Relaxed structures from a DFT study of the ligand transfer F* + AlCl(CH3)2 → CH3* + AlFCl(CH3), which hands CH3 to a top Al atom (originally bonded to 3 O and 3 F) on fluorinated α-Al2O3(0001), with 15.3 F per nm²

They can include metastable forms and reference structures, such as a clean host or a free molecule. Learned potentials proposed many of the starting structures, and made any amorphous part.

A slab (43 Al, 2 C, 1 Cl, 42 F, 6 H and 42 O atoms), relaxed in r2SCAN+rVV10 with the first 28 atoms held:
136
Lattice="12.5758 0 0 -6.2879 10.891 0 0 0 22.5" pbc="T T F"
F 10.91 0.639 6
F 1.387 1.123 6
F 3.873 1.349 6
F 6.419 2.195 6
F 9.472 2.679 6
F -0.618 2.905 6
F 1.928 3.751 6
F 4.981 4.235 6
F 7.466 4.461 6
F -2.563 5.307 6
F 0.489 5.791 6
F 2.975 6.017 6
F 5.521 6.863 6
F -4.002 7.347 6
F -1.516 7.573 6
F 1.03 8.419 6
F 4.082 8.903 6
F 6.568 9.129 6
F -3.462 9.975 6
F -0.409 10.459 6
F 2.077 10.684 6
Al 5.391 1.038 6.824
Al 0.899 2.593 6.824
Al 8.984 4.149 6.824
Al 4.492 5.705 6.824
Al 0.001 7.261 6.824
Al -4.491 8.817 6.824
Al 3.594 10.373 6.824
Al 2.696 0.519 7.153
Al 10.78 2.075 7.153
Al 6.289 3.63 7.153
Al 1.797 5.186 7.153
Al -2.694 6.742 7.153
Al 5.39 8.298 7.152
Al 0.899 9.854 7.153
O 4.28 0.076 8.066
O 6.779 0.557 8.066
O 9.605 0.924 8.066
O -0.211 1.632 8.067
O 2.286 2.112 8.066
O 5.114 2.48 8.065
O 7.873 3.188 8.066
O 10.371 3.668 8.066
O 0.622 4.036 8.066
O 3.381 4.744 8.066
O 5.88 5.224 8.065
O 8.706 5.591 8.065
O -1.11 6.3 8.066
O 1.388 6.779 8.066
O 4.215 7.148 8.066
O 6.974 7.856 8.065
O -3.103 8.335 8.066
O -0.277 8.703 8.066
O 2.483 9.412 8.066
O 4.981 9.891 8.065
O -4.768 10.259 8.065
Al 0 -0.001 8.878
Al 8.085 1.556 8.883
Al 3.595 3.112 8.881
Al -0.898 4.668 8.882
Al 7.187 6.223 8.879
Al 2.695 7.779 8.881
Al -1.795 9.335 8.884
Al 5.392 1.037 9.425
Al 0.899 2.594 9.426
Al 8.983 4.149 9.425
Al 4.491 5.704 9.425
Al 0.001 7.262 9.427
Al -4.49 8.816 9.423
Al 3.593 10.374 9.425
O 8.362 0.113 10.242
O 11.189 0.482 10.242
O 1.114 0.959 10.244
O 3.87 1.672 10.236
O 6.697 2.039 10.242
O 9.197 2.517 10.242
O -0.621 3.225 10.243
O 2.205 3.595 10.242
O 4.705 4.074 10.243
O 7.462 4.78 10.241
O -2.286 5.15 10.241
O 0.214 5.629 10.243
O 2.973 6.337 10.243
O 5.799 6.706 10.24
O 8.298 7.183 10.238
O -1.52 7.893 10.244
O 1.309 8.262 10.242
O 3.808 8.742 10.241
O 6.565 9.449 10.239
O -3.184 9.817 10.239
O -0.683 10.296 10.241
Al 2.701 0.52 11.151
Al 10.78 2.076 11.164
Al 6.287 3.63 11.165
Al 1.797 5.187 11.164
Al -2.694 6.743 11.159
Al 5.389 8.299 11.155
Al 0.899 9.854 11.165
Al 0 0.002 11.473
Al 8.085 1.556 11.478
Al 3.592 3.111 11.478
Al -0.898 4.67 11.478
Al 7.187 6.222 11.474
Al 2.696 7.78 11.477
Al -1.794 9.337 11.485
F 7.057 0.401 12.31
F 9.601 1.242 12.31
F -0.481 1.469 12.309
F 2.558 1.953 12.305
F 5.107 2.798 12.31
F 7.599 3.026 12.31
F -1.926 3.513 12.311
F 0.616 4.355 12.312
F 3.107 4.579 12.312
F 6.157 5.072 12.311
F 8.701 5.909 12.308
F -1.387 6.139 12.309
F 1.669 6.624 12.312
F 4.215 7.468 12.31
F 6.709 7.702 12.299
F -2.84 8.184 12.305
F -0.278 9.019 12.31
F 2.213 9.249 12.31
F 5.265 9.735 12.313
F -4.768 10.558 12.31
F -2.277 10.82 12.289
H 8.144 6.912 14.708
H 1.012 0.936 14.796
H 5.88 10.767 14.871
H 6.459 7.391 14.989
Al -4.544 9.411 15.224
C 0.579 0.069 15.299
C 7.492 7.551 15.306
Cl -2.458 9.772 15.311
H 0.416 0.361 16.342
H 7.574 7.196 16.339

A slab (43 Al, 2 C, 1 Cl, 42 F, 6 H and 42 O atoms), relaxed in r2SCAN+rVV10 with the first 28 atoms held:
136
Lattice="12.5758 0 0 -6.2879 10.891 0 0 0 22.5" pbc="T T F"
F 10.91 0.639 6
F 1.387 1.123 6
F 3.873 1.349 6
F 6.419 2.195 6
F 9.472 2.679 6
F -0.618 2.905 6
F 1.928 3.751 6
F 4.981 4.235 6
F 7.466 4.461 6
F -2.563 5.307 6
F 0.489 5.791 6
F 2.975 6.017 6
F 5.521 6.863 6
F -4.002 7.347 6
F -1.516 7.573 6
F 1.03 8.419 6
F 4.082 8.903 6
F 6.568 9.129 6
F -3.462 9.975 6
F -0.409 10.459 6
F 2.077 10.684 6
Al 5.391 1.038 6.824
Al 0.899 2.593 6.824
Al 8.984 4.149 6.824
Al 4.492 5.705 6.824
Al 0.001 7.261 6.824
Al -4.491 8.817 6.824
Al 3.594 10.373 6.824
Al 2.696 0.519 7.152
Al 10.78 2.075 7.153
Al 6.289 3.63 7.152
Al 1.797 5.186 7.153
Al -2.694 6.742 7.153
Al 5.39 8.298 7.152
Al 0.899 9.854 7.153
O 4.28 0.076 8.066
O 6.779 0.557 8.066
O 9.605 0.924 8.066
O -0.211 1.632 8.067
O 2.286 2.112 8.067
O 5.114 2.48 8.065
O 7.873 3.188 8.066
O 10.372 3.668 8.066
O 0.622 4.036 8.066
O 3.381 4.744 8.066
O 5.88 5.224 8.065
O 8.706 5.591 8.065
O -1.11 6.3 8.066
O 1.388 6.779 8.066
O 4.215 7.148 8.066
O 6.974 7.856 8.065
O -3.103 8.336 8.066
O -0.276 8.703 8.066
O 2.483 9.412 8.066
O 4.981 9.891 8.065
O -4.768 10.26 8.065
Al 0 -0.001 8.878
Al 8.085 1.556 8.882
Al 3.595 3.112 8.881
Al -0.898 4.668 8.882
Al 7.187 6.223 8.88
Al 2.695 7.779 8.881
Al -1.795 9.336 8.884
Al 5.392 1.037 9.425
Al 0.899 2.594 9.426
Al 8.983 4.149 9.426
Al 4.491 5.704 9.425
Al 0.001 7.262 9.427
Al -4.49 8.816 9.423
Al 3.592 10.374 9.425
O 8.362 0.114 10.242
O 11.189 0.483 10.242
O 1.114 0.959 10.245
O 3.87 1.672 10.236
O 6.697 2.039 10.242
O 9.197 2.517 10.242
O -0.621 3.225 10.242
O 2.205 3.595 10.242
O 4.705 4.074 10.242
O 7.463 4.78 10.242
O -2.286 5.15 10.242
O 0.214 5.629 10.243
O 2.973 6.337 10.243
O 5.798 6.706 10.24
O 8.299 7.184 10.239
O -1.52 7.893 10.244
O 1.309 8.262 10.242
O 3.808 8.742 10.241
O 6.565 9.449 10.24
O -3.185 9.817 10.239
O -0.683 10.296 10.24
Al 2.702 0.521 11.15
Al 10.78 2.076 11.164
Al 6.287 3.63 11.164
Al 1.797 5.187 11.164
Al -2.695 6.744 11.161
Al 5.389 8.298 11.155
Al 0.899 9.855 11.165
Al 0 0.002 11.472
Al 8.085 1.557 11.478
Al 3.592 3.112 11.478
Al -0.898 4.67 11.479
Al 7.186 6.223 11.474
Al 2.696 7.78 11.477
Al -1.793 9.337 11.484
F 7.057 0.401 12.31
F 9.602 1.242 12.31
F -0.482 1.469 12.308
F 2.558 1.953 12.305
F 5.107 2.798 12.309
F 7.599 3.026 12.31
F -1.925 3.513 12.311
F 0.616 4.355 12.312
F 3.107 4.58 12.312
F 6.156 5.072 12.31
F 8.7 5.913 12.311
F -1.386 6.139 12.31
F 1.668 6.625 12.312
F 4.214 7.469 12.31
F 6.707 7.702 12.297
F -2.837 8.186 12.307
F -0.278 9.02 12.309
F 2.214 9.25 12.31
F 5.265 9.736 12.313
F -4.769 10.559 12.316
F -2.278 10.82 12.287
H 8.087 7.102 14.694
H 12.139 0.081 14.842
H 0.992 1.127 14.775
H 6.405 7.584 14.986
Al -4.586 9.6 15.218
C 0.548 0.266 15.279
C 7.44 7.743 15.296
Cl -2.498 9.936 15.337
H 0.377 0.564 16.319
H 7.529 7.389 16.329

A slab (42 Al, 1 C, 41 F, 3 H and 42 O atoms), relaxed in r2SCAN+rVV10 with the first 28 atoms held:
129
Lattice="12.5758 0 0 -6.2879 10.891 0 0 0 22.5" pbc="T T F"
F 10.91 0.639 6
F 1.387 1.123 6
F 3.873 1.349 6
F 6.419 2.195 6
F 9.472 2.679 6
F -0.618 2.905 6
F 1.928 3.751 6
F 4.981 4.235 6
F 7.466 4.461 6
F -2.563 5.307 6
F 0.489 5.791 6
F 2.975 6.017 6
F 5.521 6.863 6
F -4.002 7.347 6
F -1.516 7.573 6
F 1.03 8.419 6
F 4.082 8.903 6
F 6.568 9.129 6
F -3.462 9.975 6
F -0.409 10.459 6
F 2.077 10.684 6
Al 5.391 1.038 6.824
Al 0.899 2.593 6.824
Al 8.984 4.149 6.824
Al 4.492 5.705 6.824
Al 0.001 7.261 6.824
Al -4.491 8.817 6.824
Al 3.594 10.373 6.824
Al 6.292 3.627 7.148
Al 1.795 5.189 7.146
Al -2.694 6.738 7.145
Al 0.901 9.859 7.148
Al 2.67 0.511 7.162
Al 10.796 2.059 7.166
Al 5.395 8.325 7.16
O 9.576 0.933 8.041
O 2.309 2.139 8.038
O 6.981 7.821 8.043
O 4.272 0.081 8.083
O 6.767 0.559 8.07
O -0.201 1.643 8.086
O 5.111 2.479 8.078
O 7.867 3.191 8.07
O 10.372 3.666 8.073
O 0.63 4.053 8.07
O 3.38 4.755 8.073
O 5.876 5.21 8.065
O 8.714 5.581 8.064
O -1.103 6.3 8.07
O 1.395 6.782 8.075
O 4.218 7.146 8.072
O -3.094 8.318 8.056
O -0.273 8.703 8.069
O 2.469 9.415 8.06
O 4.976 9.902 8.081
O -4.768 10.247 8.088
Al 8.082 1.558 8.877
Al 3.589 3.119 8.857
Al -0.897 4.665 8.876
Al 7.196 6.2 8.863
Al 2.701 7.8 8.868
Al -1.8 9.322 8.862
Al -0.007 0.013 9.133
Al 5.386 1.042 9.429
Al 0.902 2.599 9.399
Al 8.993 4.138 9.43
Al 4.488 5.697 9.407
Al 0.012 7.265 9.429
Al -4.521 8.791 9.387
Al 3.606 10.413 9.403
O 8.348 0.12 10.236
O 11.126 0.505 10.217
O 1.181 1.035 10.191
O 4.709 4.07 10.242
O -2.28 5.153 10.244
O 5.802 6.672 10.223
O 8.305 7.166 10.233
O 3.815 8.765 10.218
O 6.581 9.389 10.206
O -3.185 9.758 10.216
O -0.695 10.303 10.25
O 3.842 1.668 10.288
O 6.685 2.043 10.255
O 9.197 2.517 10.251
O -0.602 3.235 10.254
O 2.21 3.618 10.258
O 7.471 4.774 10.252
O 0.227 5.644 10.267
O 3.007 6.358 10.277
O -1.505 7.891 10.253
O 1.316 8.27 10.256
Al 2.623 0.419 10.968
Al 5.451 8.297 10.968
Al 10.839 2 11.128
Al 6.297 3.63 11.166
Al 1.806 5.221 11.169
Al -2.691 6.745 11.156
Al 0.898 9.876 11.156
Al 3.595 3.138 11.442
Al 8.117 1.564 11.473
Al -0.906 4.658 11.469
Al 7.192 6.239 11.47
Al 2.733 7.831 11.471
Al -1.793 9.344 11.469
F -2.359 10.842 12.248
F 7.071 0.422 12.318
F 9.635 1.237 12.323
F 5.07 2.809 12.33
F 7.59 3.019 12.327
F -1.92 3.492 12.3
F 0.62 4.369 12.341
F 3.112 4.581 12.329
F 6.158 5.084 12.313
F 8.693 5.939 12.329
F -1.391 6.125 12.321
F 1.744 6.655 12.345
F 4.298 7.753 12.32
F 6.684 7.754 12.258
F -2.818 8.195 12.317
F -0.291 9.063 12.331
F 2.207 9.282 12.315
F -0.401 1.609 12.443
F -4.751 10.708 12.433
F 2.424 2.084 12.465
Al 1.039 1.242 13.276
C 1.064 1.391 15.176
H 1.09 2.438 15.486
H 0.178 0.94 15.63
H 1.941 0.9 15.602

A molecule (1 Al, 1 C, 1 Cl, 1 F and 3 H atoms), relaxed in r2SCAN+rVV10:
7
pbc="F F F"
F 1.453 0.592 -1.745
Al 0.857 -0.209 -0.441
Cl 2.022 -1.785 0.273
C -0.822 0.285 0.354
H -1.185 1.242 -0.02
H -1.583 -0.469 0.139
H -0.741 0.344 1.441

A molecule (1 Al, 1 C, 1 Cl, 1 F and 3 H atoms), relaxed in r2SCAN+rVV10:
7
pbc="F F F"
F -0.117 -0.613 -2.246
Al 0.119 0.329 -0.921
Cl 0.73 2.288 -1.292
C -0.148 -0.382 0.845
H 0.696 -1.015 1.13
H -0.238 0.404 1.595
H -1.04 -1.01 0.888
